Relaxed structures: amorphous SiO2/HfO2 with an oxide layer of 75% Ba and 25% Ac

Each slab has the added oxide between SiO2 below and HfO2 above. Learned potentials melted, quenched and relaxed it. DFT then relaxed only its middle, for up to 12 steps.

A slab (Ac2Ba6Hf24O105Si24), relaxed in r2SCAN:
161
Lattice="10.5 0 0 0 10.5 0 0 0 31" pbc="T T F"
O 4.485 0.013 5.357
O 4.401 7.62 5.42
O 4.502 2.638 5.904
O 2.312 8.982 5.997
Si 3.951 9.093 5.956
O 3.802 5.15 6.099
Si 5.057 1.201 6.354
O 6.688 1.162 6.519
O 2.048 3.235 6.731
Si 3.596 3.694 6.748
Si 4.222 6.594 6.7
O 0.42 6.954 7.134
Si 1.615 8.083 7.206
O 8.996 0.065 7.406
O 10.227 4.294 7.357
O 5.656 6.439 7.443
O 4.698 9.013 7.42
O 8.428 6.353 7.632
O 2.917 7.122 7.615
Si 7.608 0.792 7.835
Si 0.862 3.185 7.832
O 4.47 0.941 7.871
Si 9.959 5.845 7.873
O 0.477 1.61 8.015
O 0.916 9.347 8.007
Si 10.395 0.1 8.268
O 4.059 3.789 8.295
Si 6.963 6.134 8.335
O 6.933 4.547 8.626
Si 5.059 10.08 8.568
O 8.03 2.126 8.707
O 6.671 10.283 8.734
O 1.39 3.783 9.258
O 10.251 5.863 9.478
Si 7.367 3.353 9.636
O 7.077 7.007 9.704
Si 4.309 3.259 9.831
O 10.06 10.487 9.89
O 4.314 9.947 9.967
O 5.855 2.739 10.075
Si 1.017 5.059 10.131
O 2.163 6.155 10.214
O 3.41 1.968 10.253
O 4.625 6.949 10.463
O 8.293 3.735 10.826
O 3.969 4.436 10.917
Si 3.467 0.49 10.951
Si 6.118 7.144 11.032
O 1.933 10.458 11.054
Si 3.488 6.019 11.168
Si 0.37 0.273 11.295
O 0.567 4.547 11.586
Ba 6.943 0.439 11.675
O 0.089 1.817 11.7
O 6.461 8.461 11.83
O 6.5 5.855 11.999
Ba 9.093 6.306 12.013
O 4.26 0.458 12.319
Si 0.497 3.161 12.515
O 10.255 9.791 12.45
O 3.155 6.529 12.618
O 1.847 3.103 13.297
O 9.77 3.699 13.489
O 7.088 3.78 13.598
Si 6.518 5.366 13.588
Ba 4.276 2.645 13.834
O 8.38 1.535 13.988
O 10.268 7.547 13.982
Ba 4.59 8.547 13.965
Si 10.207 9.145 13.994
O 6.298 0.005 14.178
Si 8.446 3.136 14.235
O 5.069 5.341 14.19
O 7.624 6.211 14.405
Ba 1.697 5.529 14.553
O 8.694 9.499 14.595
Si 7.695 0.297 14.872
O 0.753 9.759 15.035
O 8.527 3.481 15.81
O 3.165 4.09 15.83
O 2.537 1.179 16.142
O 5.251 2.279 16.322
O 3.199 8.821 16.33
O 7.709 0.627 16.426
Ac 8.524 7.488 16.505
Ba 5.809 5.011 16.648
O 0.283 4.695 16.724
O 5.885 7.594 16.705
Hf 1.676 10.122 16.785
Hf 3.387 2.705 17.107
Si 9.364 4.077 17.1
Hf 6.378 1.412 17.735
O 8.404 5.247 17.75
Hf 4.521 8.472 17.77
O 0.117 0.105 18.004
O 0.034 7.356 18.144
O 5.763 10.038 18.187
O 3.941 4.419 18.331
O 9.413 3.014 18.35
O 6.714 3.29 18.523
O 1.953 2.568 18.624
O 2.794 10.069 18.821
O 4.553 1.86 18.885
Ac 1.599 5.18 18.885
O 3.096 7.3 18.869
O 7.985 8.207 18.88
O 7.703 0.812 19.307
Hf 9.732 1.042 19.478
Hf 5.085 3.743 19.835
Hf 8.153 4.135 19.788
Hf 2.816 1.325 19.898
O 6.449 5.523 19.856
Hf 9.722 7.743 19.861
O 5.07 8.433 19.867
Hf 6.954 9.5 19.904
O 9.659 5.66 20.441
Hf 2.878 8.627 20.382
O 9.292 9.79 20.65
O 0.918 1.043 20.842
O 9.259 2.683 20.811
O 4.028 5.186 20.941
O 1.012 8.208 20.916
O 6.65 3.27 21.104
O 1.405 3.85 21.105
Hf 5.411 6.748 21.054
O 4.023 2.533 21.32
O 3.342 10.429 21.424
O 6.796 8.326 21.574
O 9.256 7.602 21.958
O 3.667 7.688 22.059
Hf 0.215 2.532 22.188
Hf 2.962 4.174 22.421
Hf 10.243 9.389 22.647
Hf 5.736 2.366 22.711
Hf 10.386 5.989 22.656
O 6.284 6.15 22.748
O 6.467 0.361 22.828
O 1.922 5.731 22.973
Hf 2.825 0.64 23.208
O 10.015 4.065 23.254
Hf 7.688 7.683 23.289
O 9.974 0.897 23.351
O 2.073 2.568 23.38
O 7.495 2.772 23.546
O 4.707 4.192 23.482
O 1.54 9.695 23.512
O 0.453 7.606 23.759
Hf 2.545 7.764 23.763
O 8.63 9.363 23.907
O 4.542 1.383 24.032
O 8.751 6.105 23.996
Hf 5.581 9.948 24.445
Hf 8.263 1.021 24.466
Hf 5.349 5.905 24.505
O 3.662 9.497 24.464
O 6.147 7.976 24.616
Hf 8.387 4.148 24.68
O 3.595 6.637 25.007
O 6.733 4.907 25.479
O 6.821 0.329 25.636
O 8.986 2.492 25.585

A slab (Ac2Ba6Hf24O105Si24), relaxed in r2SCAN:
161
Lattice="10.5 0 0 0 10.5 0 0 0 30" pbc="T T F"
O 0.985 2.749 5.31
O 1.237 5.369 5.436
O 4.037 5.784 5.507
O 2.121 0.061 5.684
O 10.129 0.573 5.684
O 2.299 7.861 5.661
O 9.185 4.072 5.892
Si 1.067 1.28 6.019
Si 0.334 4.105 6.007
O 6.572 4.59 5.995
Si 2.515 6.272 5.984
O 8.583 8.67 5.989
O 7.373 2.01 6.072
O 6.233 7.219 6.055
Si 5.492 5.781 6.321
Si 7.741 3.559 6.523
O 6.373 9.893 6.528
Si 1.964 9.177 6.559
Si 9.562 9.841 6.597
Si 7.108 8.425 6.688
Si 7.122 0.737 7.087
O 0.416 9.106 7.109
O 8.574 0.166 7.614
O 1.441 1.63 7.588
O 0.587 4.054 7.607
O 2.531 6.176 7.602
O 5.068 5.57 7.882
O 2.905 9.26 7.885
O 7.752 3.458 8.179
O 3.155 3.699 8.152
O 7.347 8.009 8.247
O 6.284 1.317 8.343
Si 1.657 3.068 8.324
Si 3.575 5.255 8.436
Si 6.971 2.496 9.28
Si 2.824 9.537 9.473
O 1.735 0.197 9.914
O 1.394 2.844 9.892
O 4.363 9.793 9.871
O 8.342 1.921 10.048
O 3.653 5.474 10.03
Ba 6.741 5.83 9.964
O 6.068 3.324 10.236
Ba 8.742 8.878 10.266
O 2.321 8.259 10.351
Si 1.432 1.522 10.81
O 9.044 6.403 10.918
Si 5.199 9.45 11.222
O 6.334 8.332 11.284
Si 8.981 2.428 11.441
O 5.956 0.364 11.509
O 10.404 1.486 11.495
Si 3.822 5.353 11.688
O 9.454 3.925 11.766
Si 2.644 8.056 11.944
O 2.57 1.516 11.95
O 5.283 5.727 12.142
Si 9.227 5.532 12.248
O 3.236 3.971 12.301
O 2.817 6.503 12.263
O 3.994 8.955 12.294
O 7.885 1.942 12.566
Si 6.37 1.296 12.758
O 1.377 8.521 12.833
Si 3.445 2.509 12.976
O 9.322 8.549 12.989
O 5.067 2.217 13.056
O 0.051 6.099 13.115
O 8.001 5.592 13.276
Si 0.062 7.685 13.537
Ba 0.055 0.235 13.831
Ac 6.453 7.27 13.758
O 6.602 0.287 13.986
O 2.777 2.274 14.405
O 0.337 7.957 15.108
O 7.274 8.845 15.512
Si 7.173 10.438 15.491
O 8.67 0.643 15.697
Ba 1.458 4.358 15.828
O 5.044 6.858 15.9
O 1.2 0.023 16.115
O 2.329 6.658 16.427
O 6.106 0.553 16.532
Ac 3.568 0.951 16.544
Si 3.809 7.12 16.867
Hf 1.216 8.515 16.861
O 10.207 2.822 16.993
Hf 10.058 0.864 17.147
O 3.302 3.252 17.137
O 3.391 8.751 17.083
O 9.924 9.218 17.566
Ba 6.589 2.853 17.897
Ba 6.664 8.145 17.923
O 4.199 6.816 18.488
O 8.903 1.382 18.711
O 1.294 4.523 18.732
O 1.772 9.926 18.694
O 4.373 1.566 18.775
O 8.686 6.812 18.838
O 1.211 7.455 18.848
O 1.328 1.927 18.915
Hf 3.096 3.265 19.138
Hf 10.172 3.245 19.197
O 8.275 4.069 19.266
O 5.003 4.205 19.337
Hf 9.798 8.405 19.43
Hf 3.155 8.617 19.388
O 4.997 9.426 19.417
O 7.997 9.353 19.73
Hf 1.313 5.846 20.345
Hf 8.441 5.683 20.427
Hf 4.676 5.8 20.392
Hf 1.417 0.591 20.454
Hf 4.739 0.594 20.473
Hf 8.471 0.566 20.517
O 10.242 4.628 20.72
O 2.94 4.691 20.67
O 10.276 9.919 20.681
O 6.611 1.453 20.801
O 6.551 6.528 20.759
O 3.094 1.951 20.932
O 10.114 1.951 20.921
O 3.082 7.184 20.883
O 3.023 9.905 20.922
O 10.084 7.099 20.992
O 1.338 0.673 22.599
O 4.847 0.676 22.597
O 8.348 0.675 22.592
O 1.336 5.925 22.601
O 4.845 5.929 22.597
O 8.342 5.929 22.603
O 1.34 3.197 22.799
O 4.843 3.2 22.789
O 8.341 3.203 22.79
O 1.35 8.45 22.796
O 4.85 8.453 22.787
O 8.353 8.45 22.795
Hf 3.093 2.085 23.084
Hf 6.595 2.085 23.078
Hf 10.089 2.083 23.082
Hf 3.099 7.336 23.082
Hf 6.599 7.336 23.083
Hf 10.099 7.333 23.089
Hf 1.341 4.668 24.184
Hf 4.844 4.67 24.178
Hf 8.342 4.669 24.184
Hf 1.351 9.918 24.184
Hf 4.852 9.918 24.179
Hf 8.352 9.921 24.18
O 6.603 0.709 24.547
O 3.096 0.709 24.552
O 10.094 0.707 24.553
O 3.095 3.52 24.609
O 6.591 3.519 24.607
O 10.087 3.516 24.611
O 3.092 5.96 24.55
O 6.59 5.961 24.556
O 10.093 5.958 24.561
O 3.106 8.768 24.611
O 6.599 8.769 24.608
O 10.104 8.765 24.616

A slab (Ac2Ba6Hf24O105Si24), relaxed in r2SCAN:
161
Lattice="10.5 0 0 0 10.5 0 0 0 30" pbc="T T F"
O 5.09 1.649 5.444
O 3.092 10.142 5.426
O 2.459 2.173 5.459
O 7.808 2.2 5.709
O 2.63 7.328 5.733
Si 3.602 1.123 5.929
O 10.441 2.784 6.024
O 6.095 4.151 5.97
O 2.141 4.635 6.117
O 9.418 0.23 6.187
Si 6.279 2.517 6.161
O 0.182 6.115 6.179
Si 3.26 8.761 6.277
Si 1.507 3.139 6.356
Si 9.194 1.832 6.485
Si 1.749 6.162 6.509
O 4.846 8.746 6.5
O 8.343 5.433 6.616
O 9.32 8.074 6.744
O 6.265 6.781 6.916
Si 6.777 5.261 6.961
O 7.219 9.412 7.039
Si 9.443 6.507 7.115
Si 8.832 9.543 7.14
Si 6.088 8.315 7.406
O 3.617 1.126 7.56
O 6.202 2.205 7.759
O 2.619 8.9 7.754
O 1.699 2.822 7.951
O 8.988 1.961 8.11
O 1.749 6.509 8.117
O 6.53 4.688 8.461
Si 3.077 2.262 8.587
O 9.324 9.931 8.638
O 4.138 3.494 8.687
O 9.465 6.393 8.747
Si 5.746 3.326 8.838
Si 2.61 7.685 8.829
O 5.972 8.357 9.039
O 3.969 6.852 9.143
Si 8.89 0.853 9.292
O 7.323 0.767 9.658
O 2.856 1.659 10.043
Si 5.189 7.397 10.101
O 2.048 8.248 10.235
O 6.038 3.38 10.443
Si 9.393 6.021 10.355
O 9.702 1.102 10.672
O 8.217 4.898 10.702
O 5.861 6.102 10.765
O 5.144 0.586 10.933
O 0.222 5.453 10.996
Si 6.705 0.306 11.068
O 8.85 7.363 11.136
Si 6.675 4.723 11.231
Si 3.692 1.116 11.344
O 4.443 8.249 11.259
O 6.988 9.229 11.295
Ba 2.586 4.785 11.425
Si 2.899 8.658 11.58
O 2.829 10.278 11.828
Si 8.191 8.469 12.083
Si 9.2 0.727 12.215
O 7.574 1.075 12.228
O 9.309 9.606 12.448
O 3.64 2.197 12.477
O 6.616 4.513 12.799
O 2.37 7.889 12.858
O 10.016 1.535 13.293
O 1.37 3.672 13.274
Ba 9.268 4.175 13.386
O 7.505 7.856 13.397
Ac 1.942 1.188 14.02
O 2.994 5.526 14.326
Si 1.889 4.368 14.652
Hf 2.779 7.566 14.829
Si 6.728 7.632 14.822
O 5.094 7.339 14.865
Ba 5.47 4.623 15.303
O 3.348 9.455 15.266
O 0.552 4.941 15.372
O 2.596 3.167 15.5
O 7.461 6.358 15.476
O 1.095 8.109 15.68
O 6.723 9.024 15.697
O 0.848 0.496 15.98
O 8.361 2.889 16.368
Ba 8.622 0.045 16.705
Hf 4.869 8.745 16.762
Ba 9.679 6.609 16.873
O 3.454 7.298 16.983
Hf 1.731 9.579 17.036
Ba 0.462 2.925 17.053
O 3.66 10.078 17.693
Hf 7.831 3.235 18.182
O 6.205 4.329 18.206
O 6.014 8.354 18.341
O 1.098 7.971 18.36
O 7.067 1.278 18.495
O 0.399 10.352 18.453
O 8.777 8.615 18.595
O 9.187 4.655 18.681
O 1.366 4.931 18.725
O 2.198 1.799 18.861
Hf 2.749 6.887 18.994
O 9.4 2.12 19.328
O 3.916 5.277 19.403
Hf 2.716 3.558 19.586
Hf 7.278 8.098 19.802
O 3.68 8.252 19.84
Hf 0.539 1.129 20.048
Hf 10.478 8.598 19.98
Ac 4.131 0.035 20.061
Hf 5.654 4.572 20.141
Hf 10.399 5.204 20.206
Hf 7.872 1.112 20.286
O 4.381 2.916 20.341
O 9.305 6.896 20.277
O 6.596 6.361 20.618
O 9.408 10.296 20.588
O 7.091 3.046 20.653
O 1.363 6.632 20.652
O 6.707 9.931 20.654
O 1.582 10.007 20.732
O 1.144 3.165 20.753
O 0.118 1.283 22.34
O 0.113 4.778 22.34
O 0.115 8.28 22.341
O 5.367 1.278 22.351
O 5.363 4.772 22.353
O 5.364 8.268 22.353
O 2.647 1.277 22.535
O 7.896 1.275 22.545
O 2.643 4.782 22.538
O 2.645 8.28 22.537
O 7.893 8.275 22.548
O 7.89 4.773 22.553
Hf 1.53 3.029 22.819
Hf 6.779 3.023 22.84
Hf 1.528 6.53 22.821
Hf 6.779 6.524 22.84
Hf 1.53 10.029 22.821
Hf 6.782 10.025 22.835
Hf 4.113 1.276 23.932
Hf 9.371 1.276 23.93
Hf 4.112 4.777 23.934
Hf 9.37 4.774 23.932
Hf 4.112 8.276 23.934
Hf 9.369 8.276 23.931
O 0.166 3.029 24.297
O 2.966 3.028 24.348
O 5.409 3.023 24.312
O 0.165 6.527 24.298
O 5.409 6.521 24.312
O 0.164 10.031 24.296
O 5.408 10.025 24.303
O 8.223 3.023 24.365
O 2.966 6.53 24.353
O 8.224 6.527 24.361
O 2.965 10.028 24.356
O 8.223 10.027 24.362

A slab (Ac2Ba6Hf24O105Si24), relaxed in r2SCAN:
161
Lattice="10.5 0 0 0 10.5 0 0 0 30" pbc="T T F"
O 4.387 8.602 5.382
O 2.157 7.042 5.522
O 7.006 9.18 5.547
O 1.742 9.541 5.6
O 4.971 0.527 5.793
O 9.665 8.575 5.81
Si 2.89 8.423 5.958
Si 5.517 9.542 6.099
O 5.868 2.868 6.237
O 10.315 5.756 6.202
O 10.125 0.453 6.33
O 2.182 4.626 6.262
O 7.888 6.806 6.306
O 8.047 4.34 6.407
Si 8.16 8.385 6.381
Si 0.329 9.527 6.42
O 3.144 2.26 6.545
Si 1.388 6 6.5
Si 4.702 1.822 6.704
O 0.4 2.81 6.721
Si 8.85 5.644 6.871
Si 1.938 3.24 7.025
Si 7.188 3.207 7.128
Si 9.874 1.693 7.302
O 8.286 2.009 7.284
O 3.113 8.473 7.575
O 5.635 9.435 7.712
O 1.496 6.551 8.031
O 8.072 8.752 7.975
O 0.643 9.047 7.958
O 4.987 1.571 8.296
O 8.966 5.626 8.494
Si 1.843 8.073 8.499
O 1.97 3.516 8.61
O 6.578 3.609 8.598
O 10.328 1.296 8.787
Si 6.776 9.222 8.839
Si 6.189 1.927 9.294
O 6.924 0.403 9.352
Si 9.556 5.782 10.004
Si 1.515 3.656 10.142
O 1.974 8.243 10.085
O 0.205 4.661 10.218
O 6.675 8.39 10.209
O 10.06 7.333 10.331
Si 10.38 1.111 10.377
O 5.707 2.415 10.744
O 1.021 2.201 10.82
O 0.176 10.045 10.806
O 8.966 1.576 11.016
Si 0.586 8.456 10.962
O 2.648 4.226 11.064
O 8.365 5.439 11.073
Ba 4.748 5.331 11.773
Si 7.003 8.688 11.815
O 7.878 9.994 12.07
O 4.584 0.558 12.26
Si 5.433 1.953 12.296
Si 8.346 1 12.419
O 7.871 7.521 12.466
O 0.877 8.156 12.519
O 5.557 8.688 12.514
Si 8.363 5.981 12.634
O 6.968 1.75 12.898
O 4.733 3.091 13.139
O 2.795 6.271 13.127
Ba 1.141 4.242 13.251
O 3.096 9.04 13.283
Si 4.57 9.756 13.272
O 9.697 5.734 13.402
O 7.088 5.283 13.457
Si 2.151 7.678 13.501
O 9.424 1.22 13.554
Ba 0.895 10.38 14.641
O 5.247 6.869 14.695
O 4.989 10.254 14.725
Si 6.441 5.841 14.883
O 1.644 7.637 15.051
Ba 8.278 2.834 15.363
O 2.456 3.803 15.466
Ba 4.647 2.208 15.714
O 5.898 4.56 15.753
O 7.59 6.361 15.947
O 9.575 9.179 15.877
O 10.243 4.386 16.036
Ac 3.372 5.949 16.199
O 10.307 1.5 16.422
Ba 6.401 8.898 16.409
Hf 1.039 3.08 16.704
Ac 10.054 6.877 16.831
O 2.543 1.555 16.998
O 7.527 0.752 17.142
Hf 9.468 10.386 17.436
Hf 6.788 5.252 17.663
O 5.216 6.65 17.699
O 7.187 3.335 17.857
O 1.696 6.049 18.094
O 4.285 3.782 18.247
O 8.439 8.674 18.273
O 0.739 9.616 18.271
O 8.611 5.577 18.36
O 1.426 3.386 18.629
O 4.91 9.043 18.659
Hf 3.075 2.093 18.802
O 5.018 1.371 18.914
Hf 7.158 1.657 18.982
O 8.943 0.634 19.355
Hf 4.966 7.23 19.628
O 6.321 5.582 19.722
Hf 1.685 5.011 19.849
O 2.753 0.468 20.003
Hf 4.945 4.115 20.128
O 3.618 5.778 20.146
Hf 1.47 9.375 20.057
Hf 8.261 9.358 20.127
Hf 4.75 10.229 20.177
Hf 8.879 4.834 20.268
O 10.486 5.906 20.341
O 6.684 0.21 20.372
O 9.924 3.286 20.537
O 3.238 8.415 20.533
O 6.671 3.067 20.568
O 3.133 3.217 20.611
O 6.54 8.165 20.618
O 10.147 8.677 20.649
O 1.385 4.389 22.254
O 4.885 4.39 22.256
O 8.387 4.387 22.255
O 1.393 9.64 22.25
O 4.892 9.635 22.251
O 8.387 9.639 22.253
O 1.386 1.864 22.448
O 4.888 1.862 22.441
O 8.384 1.861 22.446
O 1.382 7.113 22.449
O 8.39 7.109 22.443
O 4.886 7.11 22.452
Hf 3.137 2.979 22.734
Hf 6.635 2.981 22.736
Hf 10.134 2.979 22.736
Hf 3.135 8.226 22.734
Hf 6.639 8.227 22.735
Hf 10.136 8.229 22.734
Hf 1.388 0.391 23.834
Hf 4.889 0.391 23.833
Hf 8.385 0.394 23.837
Hf 1.381 5.641 23.84
Hf 4.883 5.641 23.841
Hf 8.386 5.643 23.838
O 3.134 4.345 24.21
O 6.633 4.349 24.211
O 10.134 4.349 24.21
O 3.141 9.596 24.205
O 6.64 9.598 24.207
O 10.14 9.602 24.202
O 3.14 1.537 24.258
O 6.634 1.542 24.264
O 10.134 1.542 24.263
O 3.13 6.788 24.264
O 6.639 6.79 24.262
O 10.132 6.793 24.269

A slab (Ac2Ba6Hf24O105Si24), relaxed in r2SCAN:
161
Lattice="10.5 0 0 0 10.5 0 0 0 30" pbc="T T F"
O 1.002 2.716 5.422
O 2.278 7.878 5.444
O 2.104 0.169 5.485
O 9.487 4.816 5.54
O 1.642 5.239 5.551
O 3.65 2.209 5.687
O 10.461 9.365 5.747
Si 2.14 1.703 6.037
Si 0.465 4.179 5.964
Si 1.547 9.244 6.026
O 4.192 6.049 6.129
Si 2.596 6.413 6.149
O 9.032 7.354 6.13
O 7.857 9.764 6.093
O 6.905 5.936 6.188
O 5.622 3.816 6.286
Si 8.516 5.862 6.401
O 6.033 1.217 6.459
Si 4.952 2.414 6.635
Si 9.152 8.893 6.558
Si 5.515 5.344 6.802
Si 6.982 0.121 7.161
O 0.287 3.91 7.555
O 1.738 9.137 7.629
O 2.01 1.713 7.673
O 2.138 6.531 7.704
O 8.753 5.523 7.965
O 6.092 9.52 7.991
O 8.085 0.843 8.145
O 4.447 2.524 8.185
O 9.304 9.105 8.194
O 5.449 5.414 8.438
Si 2.284 7.912 8.526
O 3.814 0.083 8.553
Si 3.244 1.565 8.715
Si 9.769 4.477 8.655
O 3.886 8.082 8.775
Si 4.805 9.402 8.962
Si 8.839 10.284 9.21
O 9.042 3.35 9.47
O 10.04 0.773 9.689
O 0.237 5.229 9.766
O 1.583 8.105 9.995
Si 5.705 5.37 10.065
O 2.961 2.21 10.152
O 8.205 9.527 10.449
O 7.237 5.23 10.451
O 5.248 9.573 10.491
O 4.843 4.048 10.633
O 1.618 0.213 11.022
O 5.187 6.626 11.01
Si 0.259 1.138 11.057
Si 3.442 3.406 11.142
Si 0.6 4.381 11.118
Ba 7.481 2.691 11.171
O 0.472 2.724 11.331
O 2.262 4.526 11.252
Si 1.732 9.121 11.258
Ac 8.693 7.14 11.425
O 3.152 8.914 12.006
Si 4.69 9.506 11.997
O 10.369 5.174 12.29
O 0.524 8.677 12.257
O 9.939 0.638 12.384
O 4.861 0.474 12.589
O 3.554 2.7 12.599
Si 5.567 6.791 12.636
O 5.5 8.456 12.899
O 7.088 6.491 13.032
Si 10.097 9.718 13.275
Si 4.763 1.882 13.406
O 6.051 2.777 13.424
O 8.772 8.86 13.432
Ba 1.998 6.3 13.455
O 4.501 6.097 13.567
Ba 1.297 2.202 14.368
O 0.447 10.116 14.556
O 4.082 1.565 14.874
O 2.56 4.31 15.011
Ba 7.03 8.662 15.35
Ba 5.049 4.505 15.51
O 6.384 0.446 15.575
O 0.733 6.514 15.682
Si 4.994 0.927 16.169
O 0.311 3.396 16.249
Ba 1.68 8.701 16.325
Hf 1.536 4.977 16.57
O 3.421 6.309 16.786
O 4.169 10.163 16.805
O 5.056 2.176 17.238
Ac 9.317 2.914 18.05
O 2.635 4.351 18.324
O 7.975 5.064 18.31
O 7.92 0.831 18.428
O 0.205 5.11 18.402
O 8.073 8.228 18.42
O 0.212 0.799 18.471
O 5.307 8.109 18.531
O 0.093 8.219 18.536
O 2.782 8.254 18.548
O 5.226 4.722 18.561
O 3.045 1.163 18.688
Hf 4.002 6.46 18.668
Hf 4.008 2.964 18.881
Hf 9.266 6.526 18.918
Hf 3.972 9.82 18.857
Hf 9.28 9.882 19.01
Hf 6.732 4.766 19.967
Hf 6.676 8.167 20.046
Hf 1.473 1.177 20.067
O 7.789 3.009 20.104
Hf 1.385 4.601 20.061
O 2.555 6.337 20.125
Hf 1.439 8.146 20.107
Hf 6.908 1.214 20.155
O 5.384 10.09 20.303
O 5.323 2.715 20.395
O 0.104 2.924 20.373
O 2.612 2.958 20.41
O 7.868 6.496 20.383
O 2.568 9.885 20.385
O 5.343 6.457 20.507
O 7.907 9.875 20.508
O 0.031 6.455 20.557
O 0.066 9.882 20.587
O 1.209 1.177 22.184
O 6.456 1.173 22.172
O 1.212 4.674 22.191
O 6.459 4.679 22.175
O 1.209 8.169 22.184
O 6.457 8.171 22.179
O 3.929 1.165 22.373
O 9.184 1.175 22.374
O 3.934 4.668 22.381
O 9.185 4.672 22.378
O 3.932 8.166 22.379
O 9.184 8.173 22.372
Hf 5.045 2.917 22.656
Hf 10.302 2.923 22.673
Hf 5.051 6.418 22.667
Hf 10.303 6.423 22.669
Hf 5.046 9.918 22.662
Hf 10.3 9.922 22.664
Hf 2.465 1.164 23.769
Hf 7.712 1.172 23.758
Hf 2.468 4.665 23.774
Hf 7.712 4.672 23.761
Hf 2.465 8.164 23.77
Hf 7.715 8.172 23.761
O 1.173 2.917 24.148
O 6.42 2.924 24.124
O 1.172 6.424 24.146
O 6.422 6.423 24.14
O 1.173 9.921 24.136
O 6.421 9.928 24.13
O 3.616 2.912 24.192
O 8.86 2.921 24.194
O 3.616 6.414 24.197
O 8.862 6.424 24.188
O 3.616 9.914 24.194
O 8.862 9.922 24.187

A slab (Ac2Ba6Hf24O105Si24), relaxed in r2SCAN:
161
Lattice="10.5 0 0 0 10.5 0 0 0 30" pbc="T T F"
O 3.56 4.599 5.304
O 1.228 3.155 5.507
O 5.62 2.829 5.63
O 6.222 5.467 5.558
O 1.014 5.761 5.657
O 0.452 0.403 5.901
O 6.392 0.08 6.015
Si 5.069 4.354 5.95
Si 2.032 4.522 5.956
O 8.871 6.285 5.972
O 6.923 8.059 6.079
O 0.21 8.219 6.162
Si 7.275 6.494 6.313
Si 0.953 1.858 6.468
Si 10.4 6.647 6.458
Si 6.131 1.59 6.582
Si 10.399 9.663 6.834
Si 7.186 9.444 6.894
O 8.786 9.761 7.004
O 2.431 1.623 7.077
O 7.603 1.926 7.141
O 10.278 2.245 7.522
O 4.848 4.446 7.557
O 2.263 4.556 7.568
O 5.017 1.381 7.735
O 8.531 4.134 7.897
O 7.056 6.276 7.904
Si 8.781 2.547 8.029
O 0.083 6.417 8.068
Si 3.51 1.493 8.269
O 0.661 9.747 8.28
O 6.623 9.384 8.429
Si 3.548 4.322 8.526
Si 7.683 5.137 8.835
O 3.064 0.186 9.079
O 3.448 2.837 9.174
O 8.655 2.086 9.507
Si 1.468 10.452 9.505
Si 10.341 5.677 9.565
O 6.669 4.388 9.82
O 3.387 5.27 9.791
O 8.746 5.833 9.817
O 0.937 1.425 9.931
O 0.18 4.066 9.946
Si 6.685 10.055 9.957
O 6.332 1.133 10.104
O 0.444 6.694 10.666
O 1.62 9.456 10.747
O 5.572 9.187 10.788
Si 8.006 1.541 10.881
Si 0.31 2.648 10.873
O 8.089 10.324 10.858
Si 3.955 5.265 11.307
O 4.753 6.652 11.279
Si 6.611 4.152 11.436
O 4.993 4.046 11.597
Ba 4.108 1.307 11.734
O 9.543 1.931 11.678
O 7.213 2.699 11.819
Si 5.037 8.107 11.872
O 1.433 2.956 11.991
Si 10.35 6.904 12.192
O 7.19 5.368 12.322
O 8.81 7.525 12.294
Si 1.998 9.207 12.312
O 3.583 8.637 12.405
O 2.868 5.091 12.473
O 0.905 8.078 12.801
O 6.233 7.867 12.941
O 10.451 5.616 13.059
Si 7.537 6.807 13.077
Si 2.295 3.628 13.239
O 1.93 10.479 13.224
O 3.477 2.626 13.563
Ba 9.657 0.039 14.136
O 1.588 4.169 14.539
O 7.723 6.629 14.636
Ac 2.25 6.53 14.703
Ba 9.522 4.501 15.164
O 7.296 0.11 15.42
Ba 3.088 0.745 15.798
O 0.42 1.192 15.822
O 4.053 8.6 15.809
O 0.208 6.647 15.863
O 5.276 2.354 16.185
Ac 6.603 8.437 16.165
O 3.408 6.183 16.604
Hf 6.805 1.466 16.916
O 8.521 2.509 17.1
O 0.697 3.788 17.215
O 8.748 8.417 17.371
O 1.457 8.837 17.429
Hf 10.441 1.924 17.54
Hf 10.44 7.463 17.58
Hf 3.468 7.986 17.62
Ba 4.399 4.204 17.836
O 4.093 9.999 18.08
O 6.799 10.156 18.067
O 5.191 7.105 18.437
O 9.865 0.257 18.552
O 1.826 1.231 18.564
O 1.759 6.424 18.623
O 9.576 5.853 18.697
O 6.011 2.026 18.812
Hf 0.753 4.581 18.975
Hf 8.339 9.688 19.255
Hf 1.192 9.899 19.274
Hf 5.202 0.224 19.531
O 0.004 2.912 19.74
O 2.517 3.887 19.726
O 10.209 8.407 19.716
O 2.607 8.581 19.882
O 7.667 7.949 19.984
Ba 7.921 2.872 20.446
Hf 5.806 7.194 20.381
Hf 2.048 2.066 20.476
Hf 9.161 6.734 20.489
Hf 2.344 6.792 20.523
O 5.238 8.979 20.484
O 7.508 0.294 20.7
O 3.763 1.014 20.718
O 7.497 5.647 20.94
O 4.113 6.01 20.895
O 0.812 0.448 20.953
O 0.535 5.809 20.958
O 2.262 1.823 22.604
O 5.765 1.826 22.601
O 9.256 1.829 22.605
O 2.278 7.072 22.597
O 5.772 7.075 22.597
O 9.264 7.077 22.603
O 2.271 4.545 22.796
O 5.771 4.547 22.799
O 9.271 4.55 22.806
O 2.267 9.796 22.793
O 5.771 9.8 22.792
O 9.269 9.799 22.795
Hf 0.518 0.412 23.086
Hf 4.019 0.414 23.081
Hf 7.519 0.418 23.084
Hf 0.523 5.66 23.086
Hf 4.022 5.663 23.083
Hf 7.519 5.666 23.089
Hf 2.268 3.076 24.189
Hf 5.767 3.076 24.189
Hf 9.266 3.077 24.193
Hf 2.273 8.325 24.181
Hf 5.772 8.328 24.181
Hf 9.27 8.329 24.186
O 0.512 1.78 24.559
O 4.018 1.783 24.556
O 7.512 1.784 24.561
O 0.522 4.222 24.619
O 4.017 4.226 24.614
O 7.517 4.227 24.618
O 0.528 7.031 24.553
O 4.026 7.033 24.554
O 7.516 7.035 24.561
O 0.52 9.472 24.612
O 4.02 9.475 24.606
O 7.522 9.478 24.609
